Relaxed structures: P63/mcm Zr5Si3(10-10) on Fm-3m CaS(100)

3 cells of Zr5Si3(10-10) on 8 of CaS(100), with [1-210] along [011]; the film is strained by +0.7% and −3.5% in the plane and +0.8% along its normal. The learned potential PET-MAD placed the film on the substrate, for up to three pairs of terminations. DFT then relaxed up to 6 Å on each side of the interface, with the rest of the substrate held and the rest of the film rigid, and the same atoms of each slab alone.

The interface (56 Ca, 56 S, 36 Si and 60 Zr atoms), relaxed in r2SCAN+rVV10:
208
Lattice="8.0386 0 0 0 16.0772 0 0 0 44.8" pbc="T T F"
S 2.013 2.008 6.654
S 6.032 2.008 6.654
Ca 0.003 4.017 6.735
Ca 4.023 4.017 6.735
S 2.013 6.027 6.654
S 6.032 6.027 6.654
Ca 0.003 8.036 6.735
Ca 4.023 8.036 6.735
S 2.013 10.046 6.654
S 6.032 10.046 6.654
Ca 0.003 12.055 6.735
Ca 4.023 12.055 6.735
S 2.013 14.066 6.654
S 6.032 14.066 6.654
Ca 0.003 16.074 6.735
Ca 4.023 16.074 6.735
S 0 -0.001 9.528
S 4.02 -0.001 9.528
Ca 2.012 2.009 9.494
Ca 6.031 2.009 9.494
S 0 4.019 9.528
S 4.02 4.019 9.528
Ca 2.012 6.028 9.494
Ca 6.031 6.028 9.494
S 0 8.038 9.528
S 4.02 8.038 9.528
Ca 2.012 10.047 9.494
Ca 6.031 10.047 9.494
S 0 12.057 9.528
S 4.02 12.057 9.528
Ca 2.012 14.067 9.494
Ca 6.031 14.067 9.494
Ca 0 0 12.351
Ca 4.019 0 12.351
S 2.01 2.01 12.351
S 6.029 2.01 12.351
Ca 0 4.019 12.351
Ca 4.019 4.019 12.351
S 2.01 6.029 12.351
S 6.029 6.029 12.351
Ca 0 8.039 12.351
Ca 4.019 8.039 12.351
S 2.01 10.048 12.351
S 6.029 10.048 12.351
Ca 0 12.058 12.351
Ca 4.019 12.058 12.351
S 2.01 14.067 12.351
S 6.029 14.067 12.351
S 0 0 15.193
S 4.019 0 15.193
Ca 2.01 2.01 15.193
Ca 6.029 2.01 15.193
S 0 4.019 15.193
S 4.019 4.019 15.193
Ca 2.01 6.029 15.193
Ca 6.029 6.029 15.193
S 0 8.039 15.193
S 4.019 8.039 15.193
Ca 2.01 10.048 15.193
Ca 6.029 10.048 15.193
S 0 12.058 15.193
S 4.019 12.058 15.193
Ca 2.01 14.067 15.193
Ca 6.029 14.067 15.193
Ca 0 0 18.035
Ca 4.019 0 18.035
S 2.01 2.01 18.035
S 6.029 2.01 18.035
Ca 0 4.019 18.035
Ca 4.019 4.019 18.035
S 2.01 6.029 18.035
S 6.029 6.029 18.035
Ca 0 8.039 18.035
Ca 4.019 8.039 18.035
S 2.01 10.048 18.035
S 6.029 10.048 18.035
Ca 0 12.058 18.035
Ca 4.019 12.058 18.035
S 2.01 14.067 18.035
S 6.029 14.067 18.035
Ca 5.968 6.026 20.829
S 8.019 8.012 20.846
Ca 6.028 10.048 20.85
Ca 6.092 14.065 20.826
S 4.041 16.05 20.846
S 0.003 0.007 20.892
Ca 2.01 2.007 20.9
Ca 6.031 2.01 20.85
S 4.015 4.01 20.893
S 8.021 4.045 20.85
Ca 2.024 6.029 20.866
S 4.017 8.046 20.892
Ca 2.011 10.046 20.9
S 0.005 12.048 20.893
S 4.039 12.084 20.851
Ca 1.996 14.068 20.867
S 6.032 2.009 23.608
Ca 7.889 4.129 23.586
Ca 7.877 7.929 23.576
S 6.027 10.047 23.608
Ca 4.173 12.168 23.587
Ca 4.184 15.968 23.577
Ca 3.98 3.861 23.749
S 2.035 6.037 23.659
Ca 3.982 8.186 23.749
Ca 0.042 11.898 23.749
S 1.988 14.075 23.659
Ca 0.039 0.149 23.75
S 2.011 2.003 23.916
S 2.01 10.041 23.916
S 5.786 6.021 24.181
S 6.282 14.059 24.192
Zr 3.015 6.01 26.167
Zr 0.997 14.047 26.165
Zr 2.977 0.721 26.296
Zr 6.026 1.994 26.326
Zr 1.039 3.26 26.301
Zr 1.041 8.759 26.296
Zr 6.03 10.032 26.326
Zr 2.977 11.3 26.3
Zr 6.091 4.652 26.636
Zr 6.094 7.372 26.634
Zr 5.964 12.69 26.638
Zr 5.961 15.411 26.636
Si 0.365 0.598 26.997
Si 3.651 3.385 26.996
Si 0.464 6.01 26.983
Si 3.653 8.637 26.997
Si 0.366 11.422 26.997
Si 3.552 14.048 26.979
Si 4.49 0.674 28.604
Si 7.564 3.313 28.606
Si 4.501 6.013 28.571
Si 7.565 8.712 28.604
Si 4.491 11.35 28.605
Si 7.554 14.052 28.572
Zr 2.008 1.992 28.97
Zr 2.025 4.672 28.962
Zr 2.025 7.351 28.962
Zr 2.009 10.031 28.97
Zr 1.991 12.711 28.962
Zr 1.992 15.39 28.961
Zr 7.038 0.649 29.535
Zr 5.016 3.337 29.534
Zr 7.065 6.012 29.506
Zr 5.017 8.686 29.535
Zr 7.039 11.376 29.535
Zr 4.989 14.05 29.505
Si 1.116 0.653 31.277
Zr 3.995 0.651 31.277
Zr 0.023 3.333 31.278
Si 2.899 3.334 31.276
Si 1.116 6.013 31.277
Zr 3.995 6.01 31.277
Zr 0.023 8.692 31.278
Si 2.899 8.693 31.276
Si 1.116 11.372 31.277
Zr 3.995 11.369 31.277
Zr 0.023 14.051 31.278
Si 2.899 14.052 31.276
Zr 7.045 0.652 33.043
Zr 5.011 3.332 33.041
Zr 7.045 6.011 33.043
Zr 5.011 8.691 33.041
Zr 7.045 11.371 33.043
Zr 5.011 14.05 33.041
Zr 2.009 1.994 33.6
Zr 2.01 4.673 33.6
Zr 2.009 7.353 33.6
Zr 2.01 10.032 33.6
Zr 2.009 12.712 33.6
Zr 2.01 15.391 33.6
Si 4.452 0.653 33.976
Si 7.604 3.334 33.978
Si 4.452 6.012 33.976
Si 7.604 8.693 33.978
Si 4.452 11.371 33.976
Si 7.604 14.052 33.978
Si 0.445 0.65 35.538
Si 3.569 3.332 35.539
Si 0.445 6.009 35.538
Si 3.569 8.691 35.539
Si 0.445 11.368 35.538
Si 3.569 14.05 35.539
Zr 6.027 1.992 35.873
Zr 6.026 4.67 35.873
Zr 6.027 7.351 35.873
Zr 6.026 10.03 35.873
Zr 6.027 12.71 35.873
Zr 6.026 15.389 35.873
Zr 3.029 0.653 36.495
Zr 0.989 3.33 36.497
Zr 3.029 6.012 36.495
Zr 0.989 8.69 36.497
Zr 3.029 11.371 36.495
Zr 0.989 14.049 36.497
Zr 7.896 0.654 38.148
Zr 7.896 6.013 38.148
Zr 7.896 11.373 38.148
Si 5.132 0.653 38.161
Zr 4.159 3.332 38.151
Si 6.921 3.331 38.156
Si 5.132 6.012 38.161
Zr 4.159 8.691 38.151
Si 6.921 8.691 38.156
Si 5.132 11.371 38.161
Zr 4.159 14.05 38.151
Si 6.921 14.049 38.156

The strained slab of P63/mcm Zr5Si3(10-10) alone (36 Si and 60 Zr atoms), relaxed in r2SCAN+rVV10:
96
Lattice="8.0386 0 0 0 16.0772 0 0 0 25.6" pbc="T T F"
Zr 3.125 0.651 6.85
Zr 0.889 3.33 6.85
Zr 3.125 6.01 6.85
Zr 0.889 8.689 6.85
Zr 3.125 11.369 6.85
Zr 0.889 14.048 6.85
Zr 6.026 1.99 7.256
Zr 6.026 4.67 7.255
Zr 6.026 7.349 7.256
Zr 6.026 10.029 7.255
Zr 6.026 12.709 7.256
Zr 6.026 15.388 7.255
Si 0.469 0.651 7.543
Si 3.545 3.33 7.544
Si 0.469 6.01 7.543
Si 3.545 8.69 7.544
Si 0.469 11.369 7.543
Si 3.545 14.049 7.544
Si 4.484 0.65 9.224
Si 7.568 3.33 9.225
Si 4.484 6.01 9.224
Si 7.568 8.69 9.225
Si 4.484 11.369 9.224
Si 7.568 14.049 9.225
Zr 2.007 1.99 9.566
Zr 2.007 4.67 9.566
Zr 2.007 7.349 9.566
Zr 2.007 10.029 9.566
Zr 2.007 12.709 9.566
Zr 2.007 15.388 9.566
Zr 7.057 0.651 10.13
Zr 4.995 3.33 10.13
Zr 7.057 6.01 10.13
Zr 4.995 8.689 10.13
Zr 7.057 11.369 10.13
Zr 4.995 14.048 10.13
Zr 3.994 0.649 11.888
Si 1.115 0.651 11.888
Zr 0.022 3.331 11.888
Si 2.898 3.332 11.887
Si 1.115 6.01 11.888
Zr 3.994 6.008 11.888
Zr 0.022 8.69 11.888
Si 2.898 8.691 11.887
Si 1.115 11.369 11.888
Zr 3.994 11.367 11.888
Zr 0.022 14.049 11.888
Si 2.898 14.05 11.887
Zr 7.044 0.65 13.654
Zr 5.009 3.33 13.651
Zr 7.044 6.009 13.654
Zr 5.009 8.689 13.651
Zr 7.044 11.368 13.654
Zr 5.009 14.048 13.651
Zr 2.007 1.992 14.211
Zr 2.009 4.67 14.21
Zr 2.007 7.351 14.211
Zr 2.009 10.03 14.21
Zr 2.007 12.71 14.211
Zr 2.009 15.389 14.21
Si 4.45 0.651 14.586
Si 7.602 3.332 14.588
Si 4.45 6.01 14.586
Si 7.602 8.691 14.588
Si 4.45 11.369 14.586
Si 7.602 14.05 14.588
Si 0.444 0.648 16.148
Si 3.567 3.33 16.149
Si 0.444 6.007 16.148
Si 3.567 8.689 16.149
Si 0.444 11.366 16.148
Si 3.567 14.048 16.149
Zr 6.026 1.99 16.483
Zr 6.024 4.668 16.484
Zr 6.026 7.348 16.483
Zr 6.024 10.027 16.484
Zr 6.026 12.708 16.483
Zr 6.024 15.386 16.484
Zr 3.027 0.65 17.106
Zr 0.987 3.328 17.107
Zr 3.027 6.01 17.106
Zr 0.987 8.687 17.107
Zr 3.027 11.369 17.106
Zr 0.987 14.046 17.107
Si 5.131 0.651 18.771
Zr 7.894 0.652 18.758
Zr 4.157 3.33 18.761
Si 6.919 3.329 18.767
Si 5.131 6.01 18.771
Zr 7.894 6.011 18.758
Zr 4.157 8.689 18.761
Si 6.919 8.688 18.767
Si 5.131 11.369 18.771
Zr 7.894 11.37 18.758
Zr 4.157 14.048 18.761
Si 6.919 14.047 18.767

The interface (56 Ca, 56 S, 36 Si and 60 Zr atoms), relaxed in r2SCAN+rVV10:
208
Lattice="8.0386 0 0 0 16.0772 0 0 0 46.08" pbc="T T F"
S 2.013 2.008 7.008
S 6.032 2.008 7.008
S 2.013 6.027 7.008
S 6.032 6.027 7.008
S 2.013 10.046 7.008
S 6.032 10.046 7.008
S 2.013 14.066 7.008
S 6.032 14.066 7.008
Ca 0.003 4.017 7.089
Ca 4.023 4.017 7.089
Ca 0.003 8.036 7.089
Ca 4.023 8.036 7.089
Ca 0.003 12.055 7.089
Ca 4.023 12.055 7.089
Ca 0.003 16.074 7.089
Ca 4.023 16.074 7.089
Ca 2.012 2.009 9.848
Ca 6.031 2.009 9.848
Ca 2.012 6.028 9.848
Ca 6.031 6.028 9.848
Ca 2.012 10.047 9.848
Ca 6.031 10.047 9.848
Ca 2.012 14.067 9.848
Ca 6.031 14.067 9.848
S 0 -0.001 9.883
S 4.02 -0.001 9.883
S 0 4.019 9.883
S 4.02 4.019 9.883
S 0 8.038 9.883
S 4.02 8.038 9.883
S 0 12.057 9.883
S 4.02 12.057 9.883
Ca 0 0 12.705
Ca 4.019 0 12.705
S 2.01 2.01 12.705
S 6.029 2.01 12.705
Ca 0 4.019 12.705
Ca 4.019 4.019 12.705
S 2.01 6.029 12.705
S 6.029 6.029 12.705
Ca 0 8.039 12.705
Ca 4.019 8.039 12.705
S 2.01 10.048 12.705
S 6.029 10.048 12.705
Ca 0 12.058 12.705
Ca 4.019 12.058 12.705
S 2.01 14.067 12.705
S 6.029 14.067 12.705
S 0 0 15.547
S 4.019 0 15.547
Ca 2.01 2.01 15.547
Ca 6.029 2.01 15.547
S 0 4.019 15.547
S 4.019 4.019 15.547
Ca 2.01 6.029 15.547
Ca 6.029 6.029 15.547
S 0 8.039 15.547
S 4.019 8.039 15.547
Ca 2.01 10.048 15.547
Ca 6.029 10.048 15.547
S 0 12.058 15.547
S 4.019 12.058 15.547
Ca 2.01 14.067 15.547
Ca 6.029 14.067 15.547
Ca 0 0 18.389
Ca 4.019 0 18.389
S 2.01 2.01 18.389
S 6.029 2.01 18.389
Ca 0 4.019 18.389
Ca 4.019 4.019 18.389
S 2.01 6.029 18.389
S 6.029 6.029 18.389
Ca 0 8.039 18.389
Ca 4.019 8.039 18.389
S 2.01 10.048 18.389
S 6.029 10.048 18.389
Ca 0 12.058 18.389
Ca 4.019 12.058 18.389
S 2.01 14.067 18.389
S 6.029 14.067 18.389
S 3.984 0.004 21.209
Ca 2.007 2.009 21.234
Ca 6.024 2.009 21.205
S 3.984 4.014 21.208
Ca 6.029 6.028 21.186
S 0.036 8.043 21.209
Ca 2.012 10.047 21.234
Ca 6.034 10.047 21.204
S 0.036 12.052 21.208
Ca 6.029 14.067 21.186
S 0.03 0.013 21.259
S 0.03 4.005 21.26
Ca 2.01 6.028 21.258
S 3.99 8.051 21.258
S 3.99 12.044 21.259
Ca 2.01 14.067 21.258
S 5.963 2.008 23.938
S 6.028 6.028 23.884
S 6.095 10.046 23.937
S 6.031 14.066 23.883
Ca 4.095 4.045 24.025
Ca 7.962 8.008 24.027
Ca 7.963 12.084 24.026
Ca 4.096 16.047 24.026
Ca 7.902 0.009 24.121
Ca 7.901 4.008 24.125
Ca 4.156 8.049 24.12
Ca 4.157 12.046 24.123
S 2.011 6.028 24.21
S 2.009 14.066 24.21
S 2.058 2.006 24.461
S 1.962 10.045 24.461
Si 7.576 1.993 26.911
Si 4.47 4.666 26.929
Zr 2.012 6.013 26.905
Si 7.594 7.361 26.929
Si 4.487 10.032 26.91
Si 7.593 12.704 26.93
Zr 2.012 14.052 26.905
Si 4.47 15.399 26.928
Zr 1.999 0.674 27.019
Zr 1.999 3.313 27.019
Zr 2.025 8.713 27.019
Zr 2.025 11.351 27.019
Zr 5.01 1.994 27.593
Zr 7.052 10.032 27.598
Zr 7.041 4.65 27.778
Zr 5.023 7.376 27.776
Zr 5.022 12.689 27.777
Zr 7.04 15.414 27.777
Si 2.929 1.993 29.408
Si 1.135 4.688 29.42
Si 2.89 7.337 29.419
Si 1.097 10.032 29.409
Si 2.89 12.727 29.419
Si 1.135 15.375 29.419
Zr 0.078 1.993 29.518
Zr 3.965 4.667 29.525
Zr 0.06 7.358 29.525
Zr 3.947 10.032 29.517
Zr 0.06 12.705 29.526
Zr 3.966 15.397 29.524
Zr 5.035 1.994 31.188
Zr 7.045 4.68 31.21
Zr 5.02 7.346 31.208
Zr 7.03 10.032 31.189
Zr 5.02 12.718 31.209
Zr 7.045 15.384 31.209
Zr 2.013 0.653 31.78
Zr 2.014 3.332 31.781
Zr 2.013 6.012 31.78
Zr 2.014 8.691 31.781
Zr 2.013 11.371 31.78
Zr 2.014 14.05 31.781
Si 7.596 1.995 32.17
Si 4.468 4.675 32.169
Si 7.596 7.354 32.17
Si 4.468 10.034 32.169
Si 7.596 12.713 32.17
Si 4.468 15.393 32.169
Si 3.576 1.995 33.714
Si 0.447 4.671 33.715
Si 3.576 7.354 33.714
Si 0.447 10.03 33.715
Si 3.576 12.713 33.714
Si 0.447 15.39 33.715
Zr 6.031 0.653 34.105
Zr 6.032 3.333 34.105
Zr 6.031 6.012 34.105
Zr 6.032 8.691 34.105
Zr 6.031 11.371 34.105
Zr 6.032 14.051 34.105
Zr 0.996 1.992 34.661
Zr 3.028 4.672 34.662
Zr 0.996 7.351 34.661
Zr 3.028 10.031 34.662
Zr 0.996 12.71 34.661
Zr 3.028 15.39 34.662
Zr 4.031 1.991 36.384
Si 6.945 1.993 36.444
Si 5.119 4.672 36.446
Zr 8.033 4.671 36.384
Zr 4.031 7.35 36.384
Si 6.945 7.352 36.444
Si 5.119 10.031 36.446
Zr 8.033 10.03 36.384
Zr 4.031 12.709 36.384
Si 6.945 12.711 36.444
Si 5.119 15.39 36.446
Zr 8.033 15.389 36.384
Zr 0.99 1.996 38.233
Zr 3.038 4.672 38.242
Zr 0.99 7.356 38.233
Zr 3.038 10.031 38.242
Zr 0.99 12.714 38.233
Zr 3.038 15.39 38.242
Zr 6.032 0.653 38.738
Zr 6.034 3.334 38.738
Zr 6.032 6.012 38.738
Zr 6.034 8.693 38.738
Zr 6.032 11.371 38.738
Zr 6.034 14.052 38.738
Si 3.586 1.993 39.068
Si 0.441 4.675 39.068
Si 3.586 7.352 39.068
Si 0.441 10.034 39.068
Si 3.586 12.711 39.068
Si 0.441 15.393 39.068

The strained slab of P63/mcm Zr5Si3(10-10) alone (36 Si and 60 Zr atoms), relaxed in r2SCAN+rVV10:
96
Lattice="8.0386 0 0 0 16.0772 0 0 0 25.6" pbc="T T F"
Si 7.616 1.992 6.659
Si 4.45 4.671 6.658
Si 7.616 7.351 6.66
Si 4.45 10.03 6.658
Si 7.616 12.71 6.66
Si 4.45 15.39 6.658
Zr 2.014 0.653 7.015
Zr 2.014 3.331 7.015
Zr 2.014 6.012 7.015
Zr 2.013 8.69 7.015
Zr 2.014 11.371 7.015
Zr 2.014 14.049 7.015
Zr 5.027 1.992 7.536
Zr 7.038 4.671 7.537
Zr 5.027 7.351 7.535
Zr 7.037 10.03 7.538
Zr 5.027 12.71 7.535
Zr 7.038 15.389 7.537
Si 2.94 1.992 9.307
Si 1.088 4.671 9.307
Si 2.94 7.351 9.307
Si 1.088 10.03 9.307
Si 2.94 12.71 9.307
Si 1.088 15.39 9.307
Zr 0.053 1.992 9.355
Zr 3.976 4.671 9.353
Zr 0.053 7.351 9.355
Zr 3.976 10.03 9.353
Zr 0.053 12.71 9.355
Zr 3.976 15.389 9.353
Zr 5.027 1.993 11.073
Zr 7.038 4.672 11.072
Zr 5.027 7.352 11.073
Zr 7.038 10.032 11.072
Zr 5.027 12.711 11.073
Zr 7.038 15.391 11.072
Zr 2.013 0.652 11.639
Zr 2.014 3.331 11.639
Zr 2.013 6.011 11.639
Zr 2.014 8.69 11.639
Zr 2.013 11.37 11.639
Zr 2.014 14.049 11.639
Si 7.596 1.994 12.028
Si 4.468 4.674 12.027
Si 7.596 7.353 12.028
Si 4.468 10.033 12.027
Si 7.596 12.712 12.028
Si 4.468 15.392 12.027
Si 3.577 1.994 13.572
Si 0.448 4.67 13.573
Si 3.577 7.353 13.572
Si 0.448 10.03 13.573
Si 3.577 12.712 13.572
Si 0.448 15.389 13.573
Zr 6.032 0.652 13.963
Zr 6.032 3.332 13.963
Zr 6.032 6.011 13.963
Zr 6.032 8.691 13.963
Zr 6.032 11.37 13.963
Zr 6.032 14.05 13.963
Zr 0.997 1.991 14.519
Zr 3.028 4.671 14.52
Zr 0.997 7.35 14.519
Zr 3.028 10.03 14.52
Zr 0.997 12.709 14.519
Zr 3.028 15.389 14.52
Zr 4.031 1.99 16.242
Zr 8.033 4.67 16.242
Zr 4.031 7.349 16.242
Zr 8.033 10.03 16.242
Zr 4.031 12.708 16.242
Zr 8.033 15.389 16.242
Si 6.945 1.992 16.302
Si 5.119 4.671 16.304
Si 6.945 7.351 16.302
Si 5.119 10.03 16.304
Si 6.945 12.71 16.302
Si 5.119 15.389 16.304
Zr 0.991 1.996 18.091
Zr 3.038 4.671 18.1
Zr 0.991 7.355 18.091
Zr 3.038 10.03 18.1
Zr 0.991 12.714 18.091
Zr 3.038 15.389 18.1
Zr 6.032 0.652 18.596
Zr 6.034 3.333 18.596
Zr 6.032 6.011 18.596
Zr 6.034 8.692 18.596
Zr 6.032 11.37 18.596
Zr 6.034 14.051 18.596
Si 3.586 1.992 18.926
Si 0.442 4.674 18.926
Si 3.586 7.351 18.926
Si 0.442 10.033 18.926
Si 3.586 12.71 18.926
Si 0.442 15.392 18.926

The interface (56 Ca, 56 S, 36 Si and 60 Zr atoms), relaxed in r2SCAN+rVV10:
208
Lattice="8.0386 0 0 0 16.0772 0 0 0 44.8" pbc="T T F"
S 2.013 2.008 6.524
S 6.032 2.008 6.524
S 2.013 6.027 6.524
S 6.032 6.027 6.524
S 2.013 10.046 6.524
S 6.032 10.046 6.524
S 2.013 14.066 6.524
S 6.032 14.066 6.524
Ca 0.003 4.017 6.605
Ca 4.023 4.017 6.605
Ca 0.003 8.036 6.605
Ca 4.023 8.036 6.605
Ca 0.003 12.055 6.605
Ca 4.023 12.055 6.605
Ca 0.003 16.074 6.605
Ca 4.023 16.074 6.605
S 0 -0.001 9.399
S 4.02 -0.001 9.399
Ca 2.012 2.009 9.364
Ca 6.031 2.009 9.364
S 0 4.019 9.399
S 4.02 4.019 9.399
Ca 2.012 6.028 9.364
Ca 6.031 6.028 9.364
S 0 8.038 9.399
S 4.02 8.038 9.399
Ca 2.012 10.047 9.364
Ca 6.031 10.047 9.364
S 0 12.057 9.399
S 4.02 12.057 9.399
Ca 2.012 14.067 9.364
Ca 6.031 14.067 9.364
Ca 0 0 12.221
Ca 4.019 0 12.221
S 2.01 2.01 12.221
S 6.029 2.01 12.221
Ca 0 4.019 12.221
Ca 4.019 4.019 12.221
S 2.01 6.029 12.221
S 6.029 6.029 12.221
Ca 0 8.039 12.221
Ca 4.019 8.039 12.221
S 2.01 10.048 12.221
S 6.029 10.048 12.221
Ca 0 12.058 12.221
Ca 4.019 12.058 12.221
S 2.01 14.067 12.221
S 6.029 14.067 12.221
S 0 0 15.063
S 4.019 0 15.063
Ca 2.01 2.01 15.063
Ca 6.029 2.01 15.063
S 0 4.019 15.063
S 4.019 4.019 15.063
Ca 2.01 6.029 15.063
Ca 6.029 6.029 15.063
S 0 8.039 15.063
S 4.019 8.039 15.063
Ca 2.01 10.048 15.063
Ca 6.029 10.048 15.063
S 0 12.058 15.063
S 4.019 12.058 15.063
Ca 2.01 14.067 15.063
Ca 6.029 14.067 15.063
Ca 0 0 17.905
Ca 4.019 0 17.905
S 2.01 2.01 17.905
S 6.029 2.01 17.905
Ca 0 4.019 17.905
Ca 4.019 4.019 17.905
S 2.01 6.029 17.905
S 6.029 6.029 17.905
Ca 0 8.039 17.905
Ca 4.019 8.039 17.905
S 2.01 10.048 17.905
S 6.029 10.048 17.905
Ca 0 12.058 17.905
Ca 4.019 12.058 17.905
S 2.01 14.067 17.905
S 6.029 14.067 17.905
Ca 2.02 2.014 20.705
Ca 6.01 2.003 20.714
S 0.028 4.023 20.741
S 4.072 8.021 20.742
S 8.01 8.03 20.724
Ca 2.036 10.041 20.714
Ca 6.027 10.053 20.705
S 8.018 12.062 20.741
S 0.036 16.068 20.724
S 3.974 16.06 20.743
S 3.986 4.032 20.753
Ca 6.028 5.99 20.752
Ca 2.019 6.063 20.769
S 4.06 12.07 20.754
Ca 2.018 14.029 20.752
Ca 6.027 14.102 20.769
S 5.951 1.964 23.412
S 2.101 10 23.412
Ca 0.022 0.057 23.505
Ca 8.036 3.944 23.544
Ca 8.03 8.093 23.504
Ca 0.017 11.983 23.545
Ca 3.95 0.006 23.588
S 2.035 2.026 23.61
Ca 3.971 4.006 23.605
Ca 4.103 8.044 23.586
S 6.018 10.063 23.611
Ca 4.081 12.042 23.604
S 6.01 5.857 23.656
S 2.049 6.215 23.655
S 2.044 13.895 23.656
S 6.005 14.254 23.657
Zr 1.934 2.117 26.268
Zr 6.141 4.964 26.276
Zr 1.912 7.347 26.265
Zr 6.125 10.154 26.269
Zr 1.92 13.005 26.276
Zr 6.146 15.381 26.267
Si 7.237 2.19 26.411
Si 0.82 4.686 26.419
Si 7.242 7.584 26.407
Si 0.823 10.238 26.411
Si 7.243 12.721 26.421
Si 0.816 15.625 26.408
Zr 5.046 2.14 27.986
Zr 3.005 4.803 28.022
Zr 5.069 7.503 28.023
Zr 3.015 10.18 27.985
Zr 5.057 12.841 28.023
Zr 2.993 15.542 28.023
Zr 0.021 6.158 28.626
Zr 0.002 14.197 28.626
Zr 8.024 0.799 28.68
Zr 0.001 3.476 28.714
Zr 0.038 8.838 28.678
Zr 0.022 11.515 28.716
Si 2.474 2.131 28.972
Si 5.582 4.822 28.966
Si 2.489 7.491 28.954
Si 5.587 10.17 28.972
Si 2.479 12.861 28.967
Si 5.573 15.529 28.955
Si 6.463 2.134 30.569
Si 1.584 4.828 30.566
Si 6.484 7.491 30.56
Si 1.599 10.174 30.57
Si 6.477 12.865 30.566
Si 1.578 15.531 30.561
Zr 4.028 0.797 30.928
Zr 4.029 3.477 30.928
Zr 4.032 6.157 30.932
Zr 4.034 8.835 30.928
Zr 4.033 11.515 30.928
Zr 4.029 14.195 30.932
Zr 1.028 2.139 31.499
Zr 7.033 4.815 31.499
Zr 1.028 7.498 31.499
Zr 7.033 10.174 31.499
Zr 1.028 12.857 31.499
Zr 7.033 15.533 31.499
Si 3.139 2.139 33.264
Zr 6.018 2.136 33.265
Zr 2.046 4.818 33.265
Si 4.922 4.819 33.264
Si 3.139 7.498 33.264
Zr 6.018 7.495 33.265
Zr 2.046 10.177 33.265
Si 4.922 10.178 33.264
Si 3.139 12.857 33.264
Zr 6.018 12.854 33.265
Zr 2.046 15.536 33.265
Si 4.922 15.537 33.264
Zr 1.029 2.138 35.013
Zr 7.032 4.818 35.011
Zr 1.029 7.497 35.013
Zr 7.032 10.177 35.011
Zr 1.029 12.856 35.013
Zr 7.032 15.536 35.011
Zr 4.032 0.798 35.589
Zr 4.03 3.478 35.591
Zr 4.032 6.157 35.589
Zr 4.03 8.837 35.591
Zr 4.032 11.516 35.589
Zr 4.03 14.196 35.591
Si 6.504 2.14 35.944
Si 1.557 4.822 35.945
Si 6.504 7.499 35.944
Si 1.557 10.181 35.945
Si 6.504 12.858 35.944
Si 1.557 15.54 35.945
Si 2.473 2.137 37.568
Si 5.592 4.818 37.562
Si 2.473 7.496 37.568
Si 5.592 10.177 37.562
Si 2.473 12.855 37.568
Si 5.592 15.536 37.562
Zr 0.011 0.8 37.883
Zr 0.013 3.476 37.882
Zr 0.011 6.16 37.883
Zr 0.013 8.835 37.882
Zr 0.011 11.518 37.883
Zr 0.013 14.194 37.882
Zr 5.083 2.138 38.324
Zr 2.979 4.818 38.323
Zr 5.083 7.497 38.324
Zr 2.979 10.177 38.323
Zr 5.083 12.856 38.324
Zr 2.979 15.536 38.323

The strained slab of P63/mcm Zr5Si3(10-10) alone (36 Si and 60 Zr atoms), relaxed in r2SCAN+rVV10:
96
Lattice="8.0386 0 0 0 16.0772 0 0 0 25.6" pbc="T T F"
Zr 1.925 2.127 6.814
Si 7.189 2.127 6.793
Si 0.876 4.807 6.792
Zr 6.139 4.806 6.814
Zr 1.926 7.486 6.814
Si 7.19 7.486 6.793
Si 0.876 10.166 6.792
Zr 6.139 10.165 6.814
Zr 1.927 12.845 6.814
Si 7.191 12.845 6.793
Si 0.876 15.524 6.792
Zr 6.14 15.524 6.814
Zr 5.064 2.127 8.482
Zr 3.002 4.806 8.482
Zr 5.064 7.486 8.482
Zr 3.002 10.165 8.483
Zr 5.064 12.845 8.482
Zr 3.002 15.524 8.483
Zr 0.014 0.787 9.085
Zr 0.014 3.467 9.085
Zr 0.014 6.146 9.085
Zr 0.014 8.826 9.085
Zr 0.014 11.505 9.085
Zr 0.014 14.185 9.085
Si 2.485 2.127 9.433
Si 5.582 4.806 9.434
Si 2.485 7.486 9.433
Si 5.582 10.165 9.434
Si 2.485 12.845 9.433
Si 5.582 15.524 9.434
Si 6.486 2.126 11.01
Si 1.58 4.807 11.011
Si 6.486 7.485 11.01
Si 1.581 10.166 11.011
Si 6.486 12.844 11.01
Si 1.58 15.525 11.011
Zr 4.033 0.788 11.385
Zr 4.033 3.467 11.385
Zr 4.033 6.147 11.385
Zr 4.033 8.826 11.385
Zr 4.033 11.506 11.385
Zr 4.033 14.185 11.385
Zr 1.031 2.128 11.947
Zr 7.036 4.805 11.947
Zr 1.031 7.487 11.947
Zr 7.036 10.164 11.947
Zr 1.031 12.846 11.947
Zr 7.036 15.523 11.947
Si 3.142 2.129 13.713
Zr 6.021 2.126 13.713
Zr 2.049 4.808 13.713
Si 4.925 4.809 13.712
Si 3.142 7.488 13.713
Zr 6.021 7.485 13.713
Zr 2.049 10.167 13.713
Si 4.925 10.168 13.712
Si 3.142 12.847 13.713
Zr 6.021 12.844 13.713
Zr 2.049 15.526 13.713
Si 4.925 15.527 13.712
Zr 1.031 2.128 15.461
Zr 7.035 4.808 15.46
Zr 1.031 7.487 15.461
Zr 7.035 10.167 15.46
Zr 1.031 12.846 15.461
Zr 7.035 15.526 15.46
Zr 4.034 0.788 16.038
Zr 4.032 3.467 16.039
Zr 4.034 6.147 16.038
Zr 4.032 8.826 16.039
Zr 4.034 11.506 16.038
Zr 4.032 14.186 16.039
Si 6.507 2.13 16.393
Si 1.56 4.811 16.393
Si 6.507 7.489 16.393
Si 1.56 10.171 16.393
Si 6.507 12.848 16.393
Si 1.56 15.53 16.393
Si 2.476 2.127 18.016
Si 5.595 4.808 18.011
Si 2.476 7.486 18.016
Si 5.595 10.167 18.011
Si 2.476 12.845 18.016
Si 5.595 15.526 18.011
Zr 0.014 0.79 18.332
Zr 0.015 3.466 18.33
Zr 0.014 6.149 18.332
Zr 0.015 8.825 18.33
Zr 0.014 11.508 18.332
Zr 0.015 14.184 18.33
Zr 5.085 2.127 18.773
Zr 2.981 4.808 18.771
Zr 5.085 7.486 18.773
Zr 2.981 10.166 18.771
Zr 5.085 12.846 18.773
Zr 2.981 15.526 18.771
